Relaxed surfaces of B10Ti4Nb2S2Cd (P-6m2)

Miller indices refer to the conventional cell with roughly a = 3.1 Å, c = 25.0 Å. A slab's termination, or an adsorbate's site, needn't be the most stable one. Unless it was free, the lattice is the bulk crystal's, which may come from another functional.

A (0001) slab (10 B, 1 Cd, 2 Nb, 2 S and 4 Ti atoms), relaxed in r2SCAN with the first 13 atoms held:
19
Lattice="3.0774 0 0 -1.5387 2.6651 0 0 0 37.1989" pbc="T T F"
Ti 0 0 12.293
B 1.539 0.888 13.908
B 0 1.777 13.899
Ti 0 0 15.498
B 1.539 0.888 17.094
B 0 1.777 17.094
Ti 0 0 18.689
B 1.539 0.888 20.279
B 0 1.777 20.289
Ti 0 0 21.895
B 1.539 0.888 23.448
B 0 1.777 23.46
Nb 0 0 25.126
S 0 1.777 7.385
Nb 0 0 9.058
B 1.539 0.888 10.728
B 0 1.777 10.732
S 0 1.777 26.797
Cd 0 1.777 29.6

A (10-13) slab (50 B, 5 Cd, 10 Nb, 10 S and 20 Ti atoms), relaxed in r2SCAN with the first 36 atoms held:
95
Lattice="3.0774 0 0 1.5387 26.6575 0 0 0 28.1047" pbc="T T F"
B 1.539 24.526 11.761
B 1.539 1.183 11.871
Ti 3.077 22.737 12.13
Cd 3.077 11.064 12.184
B 3.077 17.665 12.397
Nb 3.077 6.064 12.475
B 1.539 20.945 12.497
B 3.077 0.907 12.716
Nb 1.539 15.798 12.741
B 1.539 4.208 12.822
S 3.077 13.937 13.088
Ti 3.077 25.781 13.087
B 3.077 20.688 13.348
B 1.539 23.993 13.456
B 3.077 3.93 13.666
Ti 1.539 18.88 13.71
S 1.539 7.392 13.824
Ti 1.539 2.182 14.048
B 3.077 17.121 14.089
B 3.077 23.727 14.303
B 3.077 0.383 14.414
Cd 1.539 10.265 14.727
Ti 1.539 21.938 14.672
B 1.539 16.866 14.94
Nb 1.539 5.264 15.017
B 3.077 20.146 15.04
B 1.539 0.108 15.258
Nb 3.077 14.998 15.284
B 3.077 3.408 15.365
S 1.539 13.137 15.63
Ti 1.539 24.982 15.629
B 1.539 19.888 15.89
B 3.077 23.194 15.998
B 1.539 3.131 16.209
Ti 3.077 18.081 16.253
S 3.077 6.593 16.366
Nb 3.077 7.125 7.207
B 1.539 5.514 7.678
B 1.539 22.376 7.734
S 1.539 8.794 8.057
B 3.077 22.154 8.203
B 3.077 5.183 8.334
Ti 1.539 20.356 8.737
B 1.539 25.465 8.679
Ti 1.539 3.617 9.058
B 3.077 18.721 9.109
B 3.077 25.344 9.196
B 3.077 1.978 9.455
Nb 1.539 6.764 9.724
Ti 1.539 23.47 9.65
Cd 1.539 10.859 9.772
B 1.539 18.366 9.751
B 3.077 21.677 9.957
B 1.539 1.651 10.148
B 3.077 4.931 10.235
S 1.539 14.802 10.317
Nb 3.077 16.683 10.288
Ti 1.539 26.59 10.604
B 1.539 21.436 10.815
B 3.077 24.794 10.922
B 1.539 4.724 11.095
S 3.077 8.123 11.063
Ti 3.077 19.671 11.223
Ti 3.077 2.986 11.546
B 1.539 17.93 11.577
Ti 3.077 1.378 16.535
B 1.539 16.322 16.632
B 1.539 22.94 16.806
B 3.077 26.263 16.937
Cd 3.077 9.936 17.216
Ti 3.077 21.157 17.192
B 3.077 16.075 17.491
B 1.539 19.372 17.571
Nb 3.077 4.423 17.653
B 1.539 26.012 17.778
Nb 1.539 14.245 17.862
B 1.539 2.62 17.979
Ti 3.077 24.199 18.094
B 3.077 19.133 18.426
B 1.539 22.447 18.501
S 3.077 12.425 18.586
B 3.077 2.237 18.679
Cd 1.539 7.936 18.702
Ti 1.539 17.315 18.706
Ti 1.539 0.608 19.031
S 1.539 5.459 19.254
B 3.077 15.7 19.29
B 3.077 22.174 19.351
B 1.539 25.525 19.531
Ti 1.539 20.454 19.567
B 1.539 15.316 19.973
B 3.077 25.142 20.208
Ti 1.539 23.532 20.511
Nb 3.077 13.712 20.619
S 1.539 12.541 22.009

A (10-12) slab (40 B, 4 Cd, 8 Nb, 8 S and 16 Ti atoms), relaxed in r2SCAN with the first 34 atoms held:
76
Lattice="3.0774 0 0 0 25.9828 0 0 0 26.5016" pbc="T T F"
S 0 8.768 11.211
B 1.539 21.58 11.173
Ti 0 0.468 11.286
B 1.539 5.308 11.393
B 0 18.306 11.395
Cd 0 11.716 11.829
B 1.539 24.707 11.829
Ti 0 3.606 11.944
Nb 1.539 16.481 11.92
B 0 21.407 12.045
S 0 14.663 12.446
B 1.539 1.851 12.484
Nb 0 6.768 12.607
Ti 1.539 19.644 12.583
B 0 24.525 12.698
B 1.539 4.955 13.134
B 0 17.93 13.131
Ti 1.539 22.781 13.24
B 0 1.66 13.351
S 1.539 8.222 13.819
B 0 21.033 13.782
Ti 1.539 25.904 13.895
B 0 4.761 14.001
B 1.539 17.759 14.003
Cd 1.539 11.169 14.437
B 0 24.16 14.437
Nb 0 15.934 14.528
Ti 1.539 3.059 14.552
B 1.539 20.86 14.653
B 0 1.305 15.092
S 1.539 14.116 15.055
Nb 1.539 6.221 15.215
Ti 0 19.097 15.191
B 1.539 23.978 15.306
Nb 0 7.474 7.383
B 1.539 5.9 7.96
S 1.539 9.204 8.096
B 0 18.985 8.182
B 0 5.611 8.644
B 1.539 18.826 8.694
B 0 22.078 8.87
Ti 1.539 4.054 9.441
Nb 0 17.092 9.382
B 1.539 21.952 9.41
Cd 1.539 11.493 9.462
B 0 25.16 9.502
S 1.539 15.234 9.606
Nb 1.539 7.308 9.92
B 0 2.439 9.967
Ti 0 20.181 10.007
B 1.539 25.092 10.046
B 0 5.47 10.513
B 1.539 18.473 10.531
B 1.539 2.167 10.699
Ti 0 23.311 10.694
B 1.539 17.367 15.747
B 0 4.444 15.806
Ti 0 22.244 15.83
B 1.539 1.149 15.951
Cd 0 9.737 16.324
B 1.539 20.497 16.38
Ti 0 25.358 16.441
B 1.539 4.141 16.552
B 0 17.198 16.628
S 0 7.295 16.804
B 1.539 23.648 17.026
Ti 0 2.539 17.069
Nb 1.539 15.377 17.15
B 0 20.318 17.254
Ti 1.539 18.614 17.631
B 1.539 0.842 17.745
B 0 23.455 17.895
Ti 1.539 21.75 18.279
S 0 14.095 18.428
B 0 0.524 18.454
Ti 1.539 24.933 18.913

A (10-11) slab (40 B, 4 Cd, 8 Nb, 8 S and 16 Ti atoms), relaxed in r2SCAN with the first 29 atoms held:
76
Lattice="3.0774 0 0 1.5387 25.5695 0 0 0 25.1019" pbc="T T F"
B 3.077 18.787 10.645
B 3.077 2.807 10.757
B 3.077 21.938 10.975
B 3.077 5.961 11.087
B 3.077 25.107 11.307
S 3.077 9.281 11.435
Nb 1.539 17.025 11.354
B 1.539 2.705 11.639
Cd 3.077 12.275 11.749
Ti 1.539 20.239 11.69
B 1.539 5.856 11.969
Ti 1.539 23.427 12.024
S 3.077 15.27 12.063
Ti 3.077 1.031 12.357
B 3.077 18.59 12.411
Ti 3.077 4.219 12.691
B 3.077 21.744 12.741
Nb 3.077 7.433 13.028
B 3.077 24.921 13.074
B 1.539 18.509 13.296
B 1.539 2.529 13.407
B 1.539 21.661 13.626
B 1.539 5.683 13.738
Nb 3.077 16.748 14.004
B 1.539 24.829 13.958
S 1.539 9.003 14.086
B 3.077 2.427 14.29
Ti 3.077 19.961 14.341
Cd 1.539 11.998 14.4
Ti 3.077 4.64 7.543
Nb 3.077 7.684 7.667
B 3.077 22.367 7.75
B 1.539 19.078 8.11
B 3.077 25.424 8.094
B 1.539 3.149 8.203
S 1.539 9.417 8.348
B 1.539 22.2 8.252
B 1.539 6.127 8.448
B 1.539 25.429 8.637
Nb 3.077 17.559 8.668
B 3.077 2.949 8.967
S 1.539 15.681 9.031
Ti 3.077 20.475 9.022
B 3.077 6.07 9.318
Cd 1.539 13.054 9.497
Ti 3.077 23.706 9.46
Ti 1.539 1.345 9.75
B 1.539 18.909 9.825
Ti 1.539 4.494 10.096
B 1.539 21.998 10.08
Nb 1.539 7.723 10.281
B 1.539 25.223 10.436
B 3.077 5.589 14.641
Ti 3.077 23.163 14.651
Ti 1.539 0.736 14.946
S 1.539 15.061 15.001
B 1.539 18.33 15.044
Ti 1.539 3.902 15.289
B 1.539 21.491 15.369
B 1.539 24.665 15.698
Nb 1.539 7.157 15.809
B 3.077 18.246 15.953
B 3.077 2.258 16.067
B 3.077 21.431 16.245
Cd 3.077 10.739 16.413
B 3.077 5.355 16.463
B 3.077 24.574 16.587
B 1.539 2.078 16.849
Nb 1.539 16.713 16.791
Ti 1.539 19.738 16.898
B 1.539 5.257 17.006
Ti 1.539 22.922 17.132
S 3.077 8.401 17.258
Ti 3.077 0.55 17.453
B 3.077 18.278 17.708
S 3.077 16.703 18.697

A (10-10) slab (40 B, 4 Cd, 8 Nb, 8 S and 16 Ti atoms), relaxed in r2SCAN with the first 30 atoms held:
76
Lattice="3.0774 0 0 0 25.4302 0 0 0 25.4404" pbc="T T F"
B 1.539 0 10.943
B 1.539 3.186 10.943
B 1.539 6.354 10.943
B 1.539 19.076 10.943
B 1.539 22.245 10.943
Ti 0 1.595 11.832
Ti 0 4.801 11.832
Nb 0 8.032 11.832
Nb 0 17.398 11.832
Ti 0 20.629 11.832
Ti 0 23.835 11.832
B 1.539 0 12.72
B 1.539 3.195 12.72
B 1.539 6.366 12.72
S 1.539 9.704 12.72
Cd 1.539 12.715 12.72
S 1.539 15.726 12.72
B 1.539 19.064 12.72
B 1.539 22.235 12.72
B 0 0 13.609
B 0 3.186 13.609
B 0 6.354 13.609
B 0 19.076 13.609
B 0 22.245 13.609
Ti 1.539 1.595 14.497
Ti 1.539 4.801 14.497
Nb 1.539 8.032 14.497
Nb 1.539 17.398 14.497
Ti 1.539 20.629 14.497
Ti 1.539 23.835 14.497
B 1.539 0 7.713
B 1.539 3.188 7.703
B 1.539 6.337 7.662
B 1.539 19.093 7.662
B 1.539 22.242 7.703
B 0 6.393 8.197
B 0 19.037 8.197
B 0 0 8.259
B 0 3.184 8.257
B 0 22.246 8.257
Ti 1.539 1.598 9.236
Ti 1.539 4.801 9.204
Nb 1.539 7.951 9.214
Nb 1.539 17.48 9.214
Ti 1.539 20.629 9.204
Ti 1.539 23.832 9.236
S 0 9.722 9.817
S 0 15.708 9.817
B 0 0 10.067
B 0 3.195 10.068
B 0 6.367 10.066
B 0 19.063 10.066
B 0 22.235 10.068
Cd 0 12.715 10.261
Cd 0 12.715 15.228
B 0 0 15.365
B 0 3.19 15.38
B 0 6.364 15.387
B 0 19.066 15.387
B 0 22.24 15.38
S 0 9.61 15.647
S 0 15.821 15.647
B 1.539 0 16.262
B 1.539 3.176 16.271
B 1.539 6.339 16.278
B 1.539 19.091 16.278
B 1.539 22.254 16.271
Ti 0 1.576 16.998
Ti 0 4.77 16.984
Ti 0 20.661 16.984
Ti 0 23.855 16.998
Nb 0 7.883 17.298
Nb 0 17.547 17.298
Cd 1.539 12.715 17.8
S 1.539 8.804 18.862
S 1.539 16.627 18.862
